Relaxed structures: P42/mnm MnF2(110) on Fd-3m Si(111)

4 cells of MnF2(110) on 7 of Si(111), with [001] along [1-21]; the film is strained by +1.1% and −1.7% in the plane and +0.3% along its normal. The learned potential PET-MAD placed the film on the substrate, for up to three pairs of terminations. DFT then relaxed up to 6 Å on each side of the interface, with the rest of the substrate held and the rest of the film rigid, and the same atoms of each slab alone.

The interface (96 F, 7 H, 48 Mn and 112 Si atoms), relaxed in r2SCAN+rVV10:
263
Lattice="0 6.6516 0 -13.441 -3.3258 0 0 0 60.48" pbc="T T F"
H -13.43 -3.32 7.491
H -11.509 0.006 7.491
H -7.669 0.006 7.491
H -3.829 0.006 7.491
H -9.589 3.332 7.491
H -5.749 3.332 7.491
H -1.909 3.332 7.491
Si -13.432 -3.322 8.985
Si -11.512 0.004 8.985
Si -7.672 0.004 8.985
Si -3.832 0.004 8.985
Si -9.592 3.33 8.985
Si -5.752 3.33 8.985
Si -1.911 3.33 8.985
Si -11.513 -2.215 9.741
Si -13.433 1.111 9.741
Si -9.593 1.111 9.741
Si -5.753 1.111 9.741
Si -1.913 1.111 9.741
Si -7.673 4.437 9.741
Si -3.833 4.437 9.741
Si -11.512 -2.214 12.09
Si -13.432 1.112 12.09
Si -9.591 1.112 12.09
Si -5.751 1.112 12.09
Si -1.911 1.112 12.09
Si -7.671 4.438 12.09
Si -3.831 4.438 12.09
Si -13.431 -1.106 12.87
Si -9.591 -1.106 12.87
Si -5.751 -1.106 12.87
Si -11.511 2.22 12.87
Si -7.671 2.22 12.87
Si -3.831 2.22 12.87
Si -1.911 5.546 12.87
Si -9.601 -1.109 15.217
Si -5.76 -1.109 15.217
Si -11.521 2.217 15.217
Si -7.681 2.217 15.217
Si -3.84 2.217 15.217
Si 0 2.217 15.217
Si -1.92 5.543 15.217
Si -11.521 0 16.001
Si -7.681 0 16.001
Si -3.84 0 16.001
Si 0 0 16.001
Si -9.601 3.326 16.001
Si -5.76 3.326 16.001
Si -1.92 3.326 16.001
Si -11.521 0 18.352
Si -7.681 0 18.352
Si -3.84 0 18.352
Si 0 0 18.352
Si -9.601 3.326 18.352
Si -5.76 3.326 18.352
Si -1.92 3.326 18.352
Si -11.521 -2.217 19.136
Si -9.601 1.109 19.136
Si -5.76 1.109 19.136
Si -1.92 1.109 19.136
Si -7.681 4.434 19.136
Si -3.84 4.434 19.136
Si 0 4.434 19.136
Si -11.521 -2.217 21.488
Si -9.601 1.109 21.488
Si -5.76 1.109 21.488
Si -1.92 1.109 21.488
Si -7.681 4.434 21.488
Si -3.84 4.434 21.488
Si 0 4.434 21.488
Si -9.601 -1.109 22.272
Si -5.76 -1.109 22.272
Si -11.521 2.217 22.272
Si -7.681 2.217 22.272
Si -3.84 2.217 22.272
Si 0 2.217 22.272
Si -1.92 5.543 22.272
Si -9.601 -1.109 24.623
Si -5.76 -1.109 24.623
Si -11.521 2.217 24.623
Si -7.681 2.217 24.623
Si -3.84 2.217 24.623
Si 0 2.217 24.623
Si -1.92 5.543 24.623
Si -11.521 0 25.407
Si -7.681 0 25.407
Si -3.84 0 25.407
Si 0 0 25.407
Si -9.601 3.326 25.407
Si -5.76 3.326 25.407
Si -1.92 3.326 25.407
Si -3.82 0.001 27.747
Si -1.876 3.311 27.75
Si -11.517 0.001 27.773
Si -7.688 -0.009 27.753
Si -13.433 3.324 27.779
Si -9.59 3.337 27.786
Si -5.743 3.326 27.752
Si -5.762 1.097 28.485
Si -3.795 4.425 28.486
Si -11.518 -2.207 28.597
Si -13.423 1.11 28.583
Si -9.593 1.109 28.55
Si -1.922 1.106 28.568
Si -7.646 4.438 28.574
Si -5.843 1.149 30.825
Si -3.661 4.466 30.826
Si -9.513 1.131 30.912
Si -1.872 1.069 30.931
Si -0.04 4.383 30.948
Si -11.568 -2.152 30.982
Si -7.604 4.375 30.96
Si -3.866 2.215 31.445
Si -5.613 -1.095 31.458
Si -11.509 2.206 31.523
Si -9.519 -1.101 31.633
Si -7.662 2.212 31.893
Si -0.085 2.228 31.933
Si -1.854 5.563 31.891
F -5.222 -1.016 33.16
F -4.217 2.282 33.17
F -11.443 2.242 33.257
F -11.109 -0.826 33.608
Mn -8.164 -1.015 34.537
Mn -7.901 2.299 34.495
Mn -1.061 2.281 34.456
Mn -1.43 5.598 34.5
Mn -11.394 -2.584 34.62
F -9.306 3.917 34.618
F -6.672 0.505 34.706
Mn -4.639 0.637 34.698
F -2.625 0.764 34.702
F -2.622 3.784 34.725
Mn -4.633 3.959 34.667
F -6.677 4.077 34.653
F -13.406 -2.872 34.817
F -9.274 0.717 34.802
Mn -11.362 0.68 34.935
F -13.405 0.772 34.855
F -4.5 -1.04 35.9
F -4.804 2.307 35.906
F -11.236 2.446 35.969
F -11.393 -1.078 36.081
F -8.051 -1.042 36.636
F -7.868 2.321 36.63
F -1.147 2.285 36.62
F -1.453 5.622 36.651
Mn -1.227 0.638 37.949
Mn -1.222 3.952 37.941
Mn -4.508 -1.028 38.027
Mn -7.947 0.637 37.957
F -5.889 0.587 37.962
F -12.61 0.689 37.965
F -9.995 0.655 37.987
F -3.294 0.691 37.986
Mn -11.285 2.335 38.042
Mn -4.651 2.301 38.028
F -3.287 3.907 37.993
Mn -7.94 3.968 37.984
F -5.881 4.014 37.981
F -12.627 -2.704 38.078
Mn -11.331 -1.021 38.088
F -9.98 3.983 38.087
F -7.914 -1.023 39.346
F -7.914 2.302 39.346
F -1.194 2.302 39.346
F -1.194 5.628 39.346
F -11.275 -1.023 40.087
F -4.554 -1.023 40.087
F -11.275 2.302 40.087
F -4.554 2.302 40.087
F -13.317 -2.686 41.432
Mn -11.275 -2.686 41.432
Mn -7.914 -1.023 41.432
F -13.317 0.64 41.432
Mn -11.275 0.64 41.432
F -9.232 0.639 41.432
F -6.597 0.64 41.432
Mn -4.554 0.639 41.432
F -2.512 0.64 41.432
Mn -7.914 2.302 41.432
Mn -1.194 2.302 41.432
F -9.232 3.965 41.432
F -6.597 3.965 41.432
Mn -4.554 3.965 41.432
F -2.512 3.965 41.432
Mn -1.194 5.628 41.432
F -11.275 -1.023 42.777
F -4.554 -1.023 42.777
F -11.275 2.302 42.777
F -4.554 2.302 42.777
F -7.914 -1.023 43.517
F -7.914 2.302 43.517
F -1.194 2.302 43.517
F -1.194 5.628 43.517
F -12.592 -2.686 44.863
Mn -11.275 -1.023 44.863
Mn -4.554 -1.023 44.863
F -12.592 0.64 44.863
F -9.957 0.639 44.863
Mn -7.914 0.64 44.863
F -5.872 0.639 44.863
F -3.237 0.639 44.863
Mn -1.194 0.64 44.863
Mn -11.275 2.302 44.863
Mn -4.554 2.302 44.863
F -9.957 3.965 44.863
Mn -7.914 3.965 44.863
F -5.872 3.965 44.863
F -3.237 3.965 44.863
Mn -1.194 3.965 44.863
F -7.914 -1.023 46.208
F -7.914 2.302 46.208
F -1.194 2.302 46.208
F -1.194 5.628 46.208
F -11.275 -1.023 46.948
F -4.554 -1.023 46.948
F -11.275 2.302 46.948
F -4.554 2.302 46.948
F -13.317 -2.686 48.294
Mn -11.275 -2.686 48.294
Mn -7.914 -1.023 48.294
F -13.317 0.64 48.294
Mn -11.275 0.64 48.294
F -9.232 0.639 48.294
F -6.597 0.64 48.294
Mn -4.554 0.639 48.294
F -2.512 0.64 48.294
Mn -7.914 2.302 48.294
Mn -1.194 2.302 48.294
F -9.232 3.965 48.294
F -6.597 3.965 48.294
Mn -4.554 3.965 48.294
F -2.512 3.965 48.294
Mn -1.194 5.628 48.294
F -11.275 -1.023 49.639
F -4.554 -1.023 49.639
F -11.275 2.302 49.639
F -4.554 2.302 49.639
F -7.914 -1.023 50.379
F -7.914 2.302 50.379
F -1.194 2.302 50.379
F -1.194 5.628 50.379
F -12.592 -2.686 51.725
Mn -11.275 -1.023 51.725
Mn -4.554 -1.023 51.725
F -12.592 0.64 51.725
F -9.957 0.639 51.725
Mn -7.914 0.64 51.725
F -5.872 0.639 51.725
F -3.237 0.639 51.725
Mn -1.194 0.64 51.725
Mn -11.275 2.302 51.725
Mn -4.554 2.302 51.725
F -9.957 3.965 51.725
Mn -7.914 3.965 51.725
F -5.872 3.965 51.725
F -3.237 3.965 51.725
Mn -1.194 3.965 51.725
F -7.914 -1.023 53.07
F -7.914 2.302 53.07
F -1.194 2.302 53.07
F -1.194 5.628 53.07

The strained slab of P42/mnm MnF2(110) alone (96 F and 48 Mn atoms), relaxed in r2SCAN+rVV10:
144
Lattice="0 6.6516 0 -13.441 -3.3258 0 0 0 33.6" pbc="T T F"
F -11.053 -0.986 6.955
F -4.328 -0.99 6.956
F -11.047 2.339 6.955
F -4.327 2.335 6.957
Mn -11.049 -2.65 8.106
Mn -11.049 0.676 8.106
Mn -4.328 0.672 8.107
Mn -4.328 3.998 8.107
F -13.166 -2.65 8.162
F -13.166 0.677 8.162
F -8.932 0.68 8.163
F -6.445 0.68 8.167
F -2.212 0.676 8.166
F -8.932 4.006 8.163
F -6.445 4.005 8.167
F -2.212 4.001 8.166
Mn -7.688 -0.983 8.316
Mn -7.689 2.343 8.316
Mn -0.967 2.339 8.315
Mn -0.968 5.665 8.315
F -11.047 -0.987 9.576
F -4.327 -0.991 9.577
F -11.05 2.339 9.576
F -4.327 2.336 9.577
F -7.688 -0.986 10.338
F -7.688 2.34 10.338
F -0.965 2.339 10.337
F -0.965 5.665 10.337
Mn -11.049 -0.985 11.629
Mn -4.328 -0.988 11.63
Mn -11.049 2.341 11.629
Mn -4.328 2.338 11.63
F -12.368 -2.648 11.672
F -12.368 0.678 11.672
F -9.729 0.678 11.669
Mn -7.688 0.676 11.699
F -5.648 0.675 11.672
F -3.008 0.675 11.67
Mn -0.967 0.676 11.699
F -9.729 4.004 11.669
Mn -7.688 4.002 11.699
F -5.648 4.001 11.672
F -3.008 4.001 11.669
Mn -0.967 4.002 11.699
F -7.688 -0.987 12.999
F -7.688 2.339 12.999
F -0.968 2.339 12.999
F -0.968 5.665 12.999
F -11.049 -0.987 13.739
F -4.328 -0.987 13.739
F -11.049 2.339 13.739
F -4.328 2.339 13.739
F -13.091 -2.65 15.085
Mn -11.049 -2.65 15.085
Mn -7.688 -0.987 15.085
F -13.091 0.676 15.085
Mn -11.049 0.676 15.085
F -9.006 0.676 15.085
F -6.371 0.676 15.085
Mn -4.328 0.676 15.085
F -2.285 0.676 15.085
Mn -7.688 2.339 15.085
Mn -0.968 2.339 15.085
F -9.006 4.002 15.085
F -6.371 4.002 15.085
Mn -4.328 4.002 15.085
F -2.285 4.002 15.085
Mn -0.968 5.665 15.085
F -11.049 -0.987 16.43
F -4.328 -0.987 16.43
F -11.049 2.339 16.43
F -4.328 2.339 16.43
F -7.688 -0.987 17.17
F -7.688 2.339 17.17
F -0.968 2.339 17.17
F -0.968 5.665 17.17
F -12.366 -2.65 18.515
Mn -11.049 -0.987 18.515
Mn -4.328 -0.987 18.515
F -12.366 0.676 18.515
F -9.731 0.676 18.515
Mn -7.688 0.676 18.515
F -5.646 0.676 18.515
F -3.01 0.676 18.515
Mn -0.968 0.676 18.515
Mn -11.049 2.339 18.515
Mn -4.328 2.339 18.515
F -9.731 4.002 18.515
Mn -7.688 4.002 18.515
F -5.646 4.002 18.515
F -3.01 4.002 18.515
Mn -0.968 4.002 18.515
F -7.688 -0.987 19.861
F -7.688 2.339 19.861
F -0.968 2.339 19.861
F -0.968 5.665 19.861
F -11.049 -0.987 20.601
F -4.328 -0.987 20.601
F -11.049 2.339 20.601
F -4.328 2.339 20.601
F -13.091 -2.65 21.946
Mn -11.049 -2.65 21.946
Mn -7.688 -0.987 21.946
F -13.091 0.676 21.946
Mn -11.049 0.676 21.946
F -9.006 0.676 21.946
F -6.371 0.676 21.946
Mn -4.328 0.676 21.946
F -2.285 0.676 21.946
Mn -7.688 2.339 21.946
Mn -0.968 2.339 21.946
F -9.006 4.002 21.946
F -6.371 4.002 21.946
Mn -4.328 4.002 21.946
F -2.285 4.002 21.946
Mn -0.968 5.665 21.946
F -11.049 -0.987 23.292
F -4.328 -0.987 23.292
F -11.049 2.339 23.292
F -4.328 2.339 23.292
F -7.688 -0.987 24.032
F -7.688 2.339 24.032
F -0.968 2.339 24.032
F -0.968 5.665 24.032
F -12.366 -2.65 25.377
Mn -11.049 -0.987 25.377
Mn -4.328 -0.987 25.377
F -12.366 0.676 25.377
F -9.731 0.676 25.377
Mn -7.688 0.676 25.377
F -5.646 0.676 25.377
F -3.01 0.676 25.377
Mn -0.968 0.676 25.377
Mn -11.049 2.339 25.377
Mn -4.328 2.339 25.377
F -9.731 4.002 25.377
Mn -7.688 4.002 25.377
F -5.646 4.002 25.377
F -3.01 4.002 25.377
Mn -0.968 4.002 25.377
F -7.688 -0.987 26.723
F -7.688 2.339 26.723
F -0.968 2.339 26.723
F -0.968 5.665 26.723
